Relaxed structures: amorphous Mg38Al31Si20Na11 oxide

A learned potential made each cell by melting and quenching, and DFT then relaxed it at 0 K.

A cell of the glass, with its volume free (Al13Mg16Na5O56Si9), relaxed in r2SCAN+rVV10:
99
Lattice="10.674 0 0 0 10.674 0 0 0 10.674" pbc="T T T"
O 1.032 2.139 0.058
Al 2.557 1.22 0.246
O 1.383 7.605 0.299
Si 10.502 8.013 0.426
O 1.776 10.356 0.388
O 7.714 4.938 0.527
O 6.752 8.3 0.537
Si 7.122 3.415 0.587
O 9.605 6.652 0.677
O 5.518 3.328 0.793
O 5.533 0.103 0.893
Mg 2.016 5.858 0.894
Mg 10.656 0.484 0.991
O 4.247 8.502 0.993
O 0.498 4.602 1.236
Al 4.38 6.768 1.391
Si 5.675 9.277 1.396
Mg 7.456 6.668 1.533
O 7.81 2.431 1.654
O 10.175 9.078 1.656
O 3.149 1.693 1.804
Mg 5.114 1.702 1.947
Na 2.238 8.882 2.084
Al 10.036 5.573 2.257
O 5.719 6.184 2.312
O 3.028 6.627 2.457
O 0.375 1.626 2.796
O 0.492 6.831 2.916
O 5.937 9.221 3.025
Al 2.073 1.272 3.114
O 8.692 6.867 3.056
Al 9.954 8.114 3.17
O 4.399 4.126 3.518
O 9.732 4.394 3.488
Mg 7.295 2.622 3.574
O 5.882 1.281 3.713
Si 5.568 5.289 3.734
O 2.308 10.336 3.75
O 6.97 4.518 3.847
Al 1.957 6.416 3.816
Al 10.295 2.768 3.961
O 1.857 4.701 4
Na 4.406 8.115 4.346
O 2.824 2.202 4.418
Al 6.122 10.389 4.412
Si 3.096 3.807 4.455
O 10.419 9.101 4.511
Mg 8.45 5.539 4.588
O 8.729 2.265 4.739
O 5.261 6.258 4.939
O 2.203 7.701 4.945
Al 1.48 9.305 4.952
Mg 3.4 0.655 5.52
O 0.308 2.78 5.635
O 7.346 9.994 5.661
O 4.884 10.074 5.737
Mg 9.028 9.088 5.916
O 3.377 4.197 5.999
O 8.714 7.118 5.991
Al 9.355 2.993 6.218
O 2.136 10.071 6.359
O 8.757 4.653 6.496
O 5.856 3.35 6.68
Na 0.688 0.955 6.985
Na 5.834 6.015 7.007
Si 4.325 3.491 7.079
Al 6.258 9.806 7.121
O 3.663 1.918 7.259
Si 8.887 6.122 7.253
Mg 3.518 8.891 7.252
O 10.225 9.611 7.361
O 8.891 2.055 7.632
O 5.428 8.34 7.745
Mg 6.921 2.302 7.794
O 10.237 6.258 8.141
Mg 0.522 7.978 8.074
O 5.777 0.72 8.155
O 4.226 4.457 8.374
O 7.723 6.301 8.435
O 2.427 7.7 8.408
O 7.635 9.6 8.425
Si 4.193 0.966 8.539
Al 9.302 9.938 8.79
O 3.477 10.244 8.757
Mg 2.944 5.892 8.852
Mg 6.774 7.969 9.144
Al 9.128 2.274 9.351
O 7.45 2.736 9.724
O 10.008 3.746 9.706
O 10.039 8.636 9.705
O 3.788 1.897 9.823
Mg 9.021 5.525 9.805
O 9.467 0.649 9.937
O 1.981 4.475 9.914
Mg 2.748 8.903 10.061
Na 7.099 0.426 10.218
Mg 4.121 3.915 10.264
Si 0.727 3.711 10.566
O 3.88 5.904 10.665

A cell of the glass, with its volume free (Al14Mg17Na4O56Si8), relaxed in r2SCAN+rVV10:
99
Lattice="10.6949 0 0 0 10.6949 0 0 0 10.6949" pbc="T T T"
Al 8.631 4.789 0.191
O 5.326 3.898 0.313
Al 3.893 10.678 0.302
O 7.551 9.349 0.356
O 1.204 4.717 0.737
O 10.398 8.636 0.663
O 9.373 6.242 0.822
O 0.126 1.468 0.913
Al 4.573 7.92 0.877
Si 4.736 2.534 0.989
O 3.102 2.648 1.095
Al 5.225 5.42 1.372
Mg 10.674 10.373 1.475
O 8.817 3.782 1.572
Si 9.764 7.565 1.649
O 2.956 8.059 1.56
Si 7.743 9.555 1.944
Mg 10.466 5.012 2.067
O 3.74 10.58 2.086
Al 2.358 3.844 2.229
O 3.677 5.12 2.198
O 5.35 7.211 2.273
O 5.557 2.274 2.388
Mg 9.987 2.371 2.378
O 8.905 10.618 2.379
O 8.388 8.035 2.462
O 6.395 4.985 2.699
O 0.113 6.918 2.728
Mg 7.318 3.289 2.809
Al 2.704 9.323 2.786
O 6.487 9.818 2.868
O 0.674 3.642 3.014
O 1.034 9.86 3.031
Mg 5.207 0.491 3.336
Mg 3.605 6.773 3.313
Mg 6.902 6.835 3.377
O 3.069 3.141 3.704
Mg 4.727 4.044 3.738
O 8.706 2.421 3.881
Mg 8.329 0.544 4.233
O 3.172 8.454 4.259
O 1.987 5.796 4.434
Al 0.509 6.729 4.414
Al 0.594 9.835 4.723
Mg 1.54 3.394 4.758
O 9.87 5.707 4.935
O 6.568 0.742 5.025
O 4.467 5.66 5.049
O 6.012 3.372 5.084
O 4.203 1.332 5.304
O 7.367 6.726 5.334
O 9.898 10.669 5.339
O 0.736 8.178 5.364
Mg 9.147 3.27 5.549
O 2.01 10.515 5.507
Si 5.713 1.918 5.72
Si 2.993 5.576 5.764
O 0.309 2.562 6.083
Mg 6.115 5.109 6.133
Si 8.752 6.18 6.056
Al 2.65 8.579 6.069
Si 3.369 0.323 6.264
O 2.554 4.173 6.391
O 8.21 4.693 6.578
O 4.104 9.611 6.552
Al 10.178 1.087 6.706
O 2.69 6.871 6.682
Na 6.324 8.977 6.682
O 8.599 1.826 6.941
O 9.481 6.997 7.224
O 5.754 2.014 7.34
Mg 1.77 2.783 7.47
O 2.813 1.06 7.606
Mg 0.778 7.232 7.556
O 1.72 8.963 7.781
Al 7.281 1.389 8.035
O 5.596 5 8.02
O 0.215 0.703 8.241
Mg 8.28 4.174 8.414
Al 1.726 10.54 8.502
O 7.053 10.455 8.473
O 6.54 7.831 8.748
Mg 5.587 3.283 9.063
O 0.963 6.035 9.079
O 7.453 2.633 9.25
Al 6.022 6.235 9.191
O 1.559 3.32 9.27
Na 8.847 7.563 9.373
Al 6.485 9.333 9.648
O 9.849 4.21 9.691
Si 0.784 4.637 9.84
O 7.491 5.437 9.79
Na 9.481 1.749 9.883
O 2.338 0.079 10.16
O 4.88 9.297 10.504
O 4.914 1.369 10.561
O 4.954 6.477 10.599
Na 1.624 7.523 10.588
Mg 1.691 1.931 10.661

A cell of the glass, with its volume free (Al13Mg16Na5O56Si9), relaxed in r2SCAN+rVV10:
99
Lattice="10.6585 0 0 0 10.6585 0 0 0 10.6585" pbc="T T T"
O 0.13 5.892 0.085
Al 9.459 4.652 0.212
O 2.736 4.921 0.172
Si 7.993 10.456 0.288
Mg 0.36 1.358 0.425
O 2.033 10.336 0.547
O 2.229 2.171 0.621
Mg 4.018 6.382 0.663
O 8.03 6.873 0.792
O 4.507 0.818 0.886
O 9.348 0.454 0.961
Si 2.98 0.822 1.255
Al 1.501 5.565 1.277
O 7.316 9.626 1.512
Mg 7.377 5.143 1.768
O 9.221 4.465 1.929
O 2.47 6.893 1.884
Na 6.06 1.948 2.008
Al 8.082 8.134 1.987
O 5.291 5.85 2.12
O 9.862 8.333 2.071
O 0.051 2.056 2.411
Al 9.463 0.882 2.652
O 1.145 4.669 2.728
O 2.825 0.601 2.886
Al 10.378 3.684 2.923
O 6.644 3.961 3.153
O 7.976 1.36 3.353
Mg 5.568 7.365 3.424
O 4.128 8.586 3.426
Si 5.29 4.773 3.454
Al 2.66 7.612 3.458
O 7.43 7.593 3.502
Si 10.486 8.771 3.495
O 5.596 0.313 3.692
O 4.027 3.814 3.667
O 1.428 8.819 3.746
O 10.214 10.376 3.738
Al 4.033 10.288 3.827
Mg 2.42 4.677 4.197
Mg 1.504 0.281 4.362
Si 7.021 0.535 4.368
O 9.979 3.669 4.64
O 5.436 5.865 4.685
O 9.866 7.942 4.725
O 2.677 6.519 4.827
O 7.83 9.899 4.925
Al 8.122 7.917 5.1
Na 7.716 3.963 5.2
Na 4.216 2.293 5.437
O 3.256 10.558 5.381
O 0.34 1.326 5.572
O 6.699 1.653 5.567
Si 0.183 2.911 5.787
O 1.665 3.662 5.777
Na 10.527 5.879 5.761
Mg 9.457 0.069 5.884
O 8.356 6.112 5.871
Mg 4.272 6.301 6.204
Na 1.514 8.101 6.378
O 7.283 8.095 6.718
O 3.943 4.549 7.046
O 10.133 9.411 7.115
Si 6.781 1.345 7.196
O 10.156 3.195 7.22
Mg 3.896 10.04 7.215
Al 2.237 4.446 7.328
Si 7.705 6.571 7.276
O 8.112 0.471 7.397
O 4.318 7.899 7.436
O 1.408 5.954 7.507
O 5.373 0.671 7.66
O 6.94 2.794 7.914
O 6.51 5.668 7.866
Mg 8.32 9.244 7.944
O 2.158 9.893 8.137
Mg 5.429 4.036 8.2
Al 0.425 9.982 8.423
O 8.633 6.931 8.602
Al 0.23 2.612 8.681
O 1.861 3.325 8.692
O 0.207 0.927 9.101
Si 4.414 7.968 9.059
Mg 1.265 6.686 9.237
O 4.323 9.562 9.462
Mg 7.91 2.705 9.618
O 4.578 2.942 9.602
O 0.588 8.6 9.618
Mg 5.162 0.922 9.722
Mg 7.117 6.255 9.788
O 2.955 7.55 9.791
Al 2.386 9.288 9.84
O 8.477 9.384 9.844
O 5.371 7.042 9.969
O 9.948 3.135 10.081
Al 2.981 3.319 10.141
O 7.116 1.043 10.362
O 7.709 4.489 10.445
Mg 9.586 7.777 10.369

A cell of the glass, with its volume free (Al13Mg17Na5O57Si9), relaxed in r2SCAN+rVV10:
101
Lattice="10.6109 0 0 0 10.6109 0 0 0 10.6109" pbc="T T T"
Mg 6.669 0.195 0.17
O 8.269 9.376 0.274
O 4.05 2.522 0.534
O 0.577 6.943 0.512
Mg 9.03 4.631 0.552
Mg 1.708 4.455 0.681
O 7.168 1.947 0.908
O 2.923 8.221 0.864
O 0.142 1.622 1.314
O 0.515 9.447 1.32
Si 1.371 8.075 1.41
Mg 6.133 6.266 1.539
O 7.475 4.832 1.769
Si 7.836 8.953 1.778
Na 4.055 9.932 1.77
O 0.031 4.487 1.872
O 6.412 9.839 1.887
Si 3.826 2.641 2.159
O 2.318 3.316 2.218
O 7.565 7.446 2.16
Al 0.588 2.905 2.482
Mg 6.936 2.969 2.544
O 4.996 3.653 2.665
Mg 0.06 0.137 2.774
O 3.872 1.241 2.942
O 1.431 7.466 2.888
O 4.972 6.909 3.053
O 8.583 9.8 3.076
Al 8.089 5.315 3.327
Mg 0.53 5.806 3.355
Al 6.881 10.443 3.487
O 8.58 3.704 3.846
Mg 3.191 7.425 3.788
O 6.719 1.49 3.872
O 0.482 1.874 3.855
Mg 4.65 5.021 3.944
O 9.307 6.457 3.925
O 2.737 5.527 4.11
O 3.109 9.37 4.3
O 6.715 5.667 4.474
Al 6 7.464 4.45
O 5.885 9.37 4.466
O 0.43 9.827 4.53
Mg 4.202 0.486 4.69
O 0.31 4.65 4.99
Mg 9.262 9.424 5.1
Si 1.866 9.791 5.253
Al 9.364 3.726 5.449
O 7.647 7.839 5.449
Al 1.126 2.118 5.475
Al 1.97 4.817 5.481
Si 8.948 6.787 5.492
Al 6.95 1.627 5.62
O 2.213 0.711 5.747
O 4.702 7.204 5.749
O 5.018 4.337 5.822
O 7.983 0.162 5.898
O 2.426 3.213 5.948
O 10.056 7.752 6.111
O 5.31 1.294 6.246
O 7.594 3.142 6.224
Al 6.823 4.775 6.16
O 8.642 5.364 6.257
Mg 6.678 9.38 6.28
O 10.289 2.52 6.406
O 2.054 8.967 6.662
Al 4.43 5.742 6.765
O 2.486 5.909 6.773
Mg 4.08 2.869 6.947
Mg 3.947 8.446 7.174
Mg 0.915 7.564 7.343
O 6.182 5.761 7.595
Na 8.989 1.351 7.828
O 5.562 9.3 7.765
Na 1.817 0.296 8.071
Mg 5.42 0.552 8.215
Na 10.257 3.939 8.334
O 4.01 4.678 8.251
O 3.788 1.697 8.514
Al 2.537 5.673 8.634
O 0.748 5.945 8.652
O 3.318 7.361 8.657
O 10.458 8.298 8.966
O 7.076 1.247 9.064
Na 7.244 7.571 9.074
Al 5.51 5.113 9.15
O 10.518 0.755 9.367
O 6.263 3.723 9.706
Si 10.411 6.841 9.685
O 8.823 3.204 9.845
O 8.997 6.157 9.916
Si 7.358 2.583 10.015
O 1.096 3.187 9.956
Si 3.714 1.337 10.1
Mg 10.083 9.715 10.249
O 4.777 0.124 10.26
O 5.411 6.504 10.333
O 2.201 0.812 10.429
Si 0.76 1.677 10.389
O 2.869 5.597 10.406
Al 3.716 7.127 10.362

A cell of the glass, with its volume free (Al13Mg16Na5O54Si8), relaxed in r2SCAN+rVV10:
96
Lattice="10.404 0 0 0 10.404 0 0 0 10.404" pbc="T T T"
O 0.375 2.204 0.005
Na 6.545 0.777 0.421
Mg 7.898 5.125 0.454
O 2.583 8.49 0.493
O 8.966 0.058 0.589
Al 0.224 0.525 0.588
Na 2.269 3.704 0.729
Mg 8.559 8.544 0.937
Al 4.071 9.259 0.986
O 4.288 0.547 1.135
O 1.535 5.779 1.089
Si 10.368 5.974 1.137
Mg 5.794 7.154 1.205
Mg 9.312 2.863 1.436
O 10.101 7.499 1.831
O 9.331 4.924 1.851
O 1.081 0.486 2.115
Mg 2.695 7.136 2.055
O 7.509 7.3 2.211
O 4.49 8.221 2.344
Si 4.333 1.398 2.512
O 2.974 2.339 2.452
O 5.839 2.006 2.581
O 0.477 3.053 2.79
Si 1.466 1.832 2.93
O 8.281 2.563 3.062
O 5.776 5.779 3.109
Si 0.214 7.599 3.43
O 1.693 8.233 3.36
O 3.161 5.813 3.523
O 7.087 0.007 3.68
Si 7.086 1.662 3.656
Si 7.087 6.664 3.679
O 4.141 0.402 3.775
Mg 9.502 4.243 3.76
O 0.399 6.031 3.934
Mg 5.382 9.216 3.881
Si 4.569 5.177 4.092
O 4.504 3.594 4.191
Mg 2.575 9.72 4.251
O 9.655 8.356 4.43
O 1.727 1.353 4.51
O 7.986 5.608 4.58
O 6.643 7.877 4.672
Al 1.934 5.838 4.806
Mg 8.358 9.651 5.04
Mg 3.164 2.688 5.214
O 6.965 2.011 5.274
O 9.395 0.917 5.452
O 4.033 8.801 5.486
O 4.785 5.721 5.595
O 9.623 3.678 5.681
O 1.993 4.279 5.656
Al 0.649 0.8 5.859
Na 5.726 3.671 6.059
O 1.923 7.019 6.098
O 1.39 9.621 6.084
Mg 5.42 7.419 6.201
Al 8.481 2.287 6.264
Al 8.238 5.32 6.382
Mg 10.393 7.996 6.364
Na 5.476 0.498 6.609
Al 0.688 3.683 6.634
Al 2.71 8.515 6.59
O 4.021 2.24 6.862
O 8.791 9.053 6.95
O 9.546 6.308 7
O 1.018 1.995 7.105
O 7.693 3.827 7.145
O 7.013 6.393 7.388
Na 3.096 5.312 7.471
O 6.075 8.885 7.51
Al 7.641 8.072 7.854
O 8.653 1.625 8.004
O 0.529 4.405 8.241
O 4.511 6.845 8.195
O 3.189 9.135 8.223
Si 4.437 2.581 8.399
O 5.215 4.069 8.353
Al 0.01 6.095 8.504
O 0.964 7.541 8.509
Al 5.788 5.71 8.599
Mg 7.09 2.807 8.709
Al 4.823 8.508 8.671
O 5.629 1.563 8.827
Mg 9.036 10.158 8.75
Mg 1.682 1.584 8.903
Mg 9.659 3.034 9.049
O 3.158 2.668 9.353
O 8.197 8.428 9.447
Al 1.83 8.747 9.362
O 0.852 10.221 9.457
O 9.61 6.006 10.074
O 6.276 5.878 10.249
O 8.149 3.325 10.251
O 5.329 8.716 10.308

A cell of the glass, with its volume free (Al14Mg16Na4O57Si9), relaxed in r2SCAN+rVV10:
100
Lattice="10.583 0 0 0 10.583 0 0 0 10.583" pbc="T T T"
O 9.57 9.858 0
O 5.035 4.64 0.206
Mg 7.869 0.449 0.296
O 7.409 2.342 0.302
Mg 6.701 5.825 0.435
O 5.452 7.451 0.409
Na 4.494 10.539 0.391
O 2.778 7.008 0.618
Mg 1.006 10.357 0.667
Mg 5.496 2.697 0.754
O 9.781 3.74 0.773
O 10.491 6.482 0.754
Al 6.756 8.567 0.782
O 2.389 3.841 0.879
O 7.924 7.307 0.96
Mg 9.452 8.366 1.305
Mg 0.74 4.691 1.407
Al 8.255 3.244 1.492
Mg 3.506 5.391 1.563
Al 1.359 7.185 1.552
O 0.271 1.282 1.677
O 2.772 10.409 1.729
O 5.742 1.015 1.875
O 0.699 8.745 1.918
O 7.779 9.733 1.925
O 7.112 4.487 2.106
Na 8.862 5.896 2.37
Na 2.493 2.074 2.509
O 1.674 5.855 2.66
O 4.558 8.65 2.831
O 4.778 3.117 2.939
Si 10.156 1.557 3.057
O 8.838 2.535 3.052
Si 3.402 9.833 3.069
O 4.649 5.928 3.164
Si 5.31 1.549 3.293
Al 5.82 4.552 3.358
Si 8.257 9.722 3.48
O 9.206 8.323 3.587
O 9.603 0.129 3.688
O 6.78 7.141 3.655
Si 5.187 7.409 3.739
Mg 0.471 9.227 3.793
O 4.113 0.542 3.904
O 0.749 2.098 4.089
O 2.363 9.326 4.224
O 6.398 1.699 4.466
O 9.167 5.749 4.513
Al 8.249 7.216 4.645
O 7.155 9.801 4.569
Na 2.308 6.051 4.821
Mg 7.9 2.971 4.947
O 6.377 4.356 5.004
O 4.794 7.828 5.265
O 9.78 3.533 5.54
Si 0.436 2.451 5.69
Si 9.735 5.17 5.935
Mg 3.58 9.684 5.857
Mg 6.501 8.784 6.073
Al 6.013 1.302 6.18
O 8.118 7.769 6.223
O 10.351 1.158 6.335
O 0.603 5.72 6.299
Al 5.229 4.191 6.361
O 3.944 5.395 6.372
O 4.735 2.493 6.45
O 1.66 3.108 6.473
O 7.577 1.922 6.748
O 5.49 10.33 6.769
O 2.932 8.174 7.038
O 8.585 5.157 7.059
Al 4.291 7.021 7.08
O 2.724 0.225 7.244
Mg 3.06 2.073 7.333
Al 9.045 1.215 7.485
Mg 1.699 4.823 7.631
O 5.874 7.694 7.705
Mg 7.762 6.811 7.858
O 5.902 4.371 8.011
O 9 10.165 8.085
Al 2.448 9.405 8.215
Mg 7.803 3.867 8.351
Mg 5.556 9.455 8.552
O 9.227 2.47 8.709
O 3.097 3.743 8.776
O 3.893 6.347 8.799
O 9.48 7.663 8.939
Al 4.578 4.759 9.091
Si 9.881 9.255 9.078
O 0.945 9.415 9.134
O 0.309 4.82 9.161
O 3.755 9.15 9.409
O 8.064 5.431 9.607
Al 10.405 3.192 9.735
O 1.271 2.159 9.774
Al 9.72 6.07 9.762
Al 3.965 7.546 10.095
O 6.564 9.813 10.148
Si 2.67 2.886 10.163
O 3.934 1.95 10.397
